Crystal record: AgPbP (R3m)

This crystal was built from AgSiP (R3m; itself a constructed crystal) by replacing Si by Pb.

Method
The geometry is from HSE06 (VASP, 500 eV cutoff) under symmetry constraints. Values from r2SCAN (VASP) and the machine-learned potential PET-OMat-S+D3(BJ) follow a separate relaxation.

Computing times, on virtual CPUs of a shared AMD EPYC server
Method | k-points | One run
HSE06 (VASP) | 3×3×3 | 91 s on 1 CPU
r2SCAN (VASP) | 9×9×9 | 2.8 min on 1 CPU
mBJ (VASP) | 9×9×9 | 2.5 min on 1 CPU
r2SCANh (VASP) | 5×5×5 | 2.9 min on 8 CPUs
PET-OMat-S+D3(BJ) | n/a | under 1 s on 1 CPU
One run is the wall time to compute the 3-atom cell from scratch, at fixed geometry with those k-points, plus any analysis of its bands, orbitals and charges, which differs between methods. Semilocal runs correct the energies, forces and stresses of HSE06 (VASP) for a coarse k-mesh, and a single run's time leaves them out.

A machine-learned potential finds that this structure, once disturbed, distorts and gains at least 17 meV per atom. Spin-orbit coupling is left out of the properties listed below, though the crystal holds Pb. The formation energy's elemental references include orthorhombic P. The HSE06 k-mesh is coarse, which can put its gap about 0.1 eV off.

Structure
Trigonal, R3m (No. 160, hexagonal axes), with a = 4.018 Å, c = 19.157 Å
Pb 3a (0, 0, 0.1368)
P 3a (0, 0, 0.8688)
Ag 3a (0, 0, 0.9938)

Properties
Property | HSE06 | r2SCAN | PET-OMat-S+D3(BJ)
Band gap (eV) | 0.89 | 0.51 | n/a
Formation energy (eV/atom) | 0.197 | 0.216 | 0.360
Volume per atom (Å³) | 29.75 | 29.46 | 29.02
Bulk modulus (GPa) | n/a | n/a | 38
Harmonic-mean electron mass (m_e) | n/a | 0.076 | n/a
Harmonic-mean hole mass (m_e) | n/a | 0.27 | n/a

In HSE06 the gap is indirect; the valence edge is mainly P p. LDA in the program Quantum ESPRESSO disagrees on the band gap, giving 0.23 eV. PBEsol in the program VASP disagrees on the band gap, giving 0.24 eV.

Stability
At 0 K, HSE06 finds no imaginary vibration at the zone centre, though PET-OMat-S+D3(BJ) finds it unstable, with imaginary vibration in a supercell of 24 atoms (down to 32i cm⁻¹). In HSE06 it is unstable against its elements.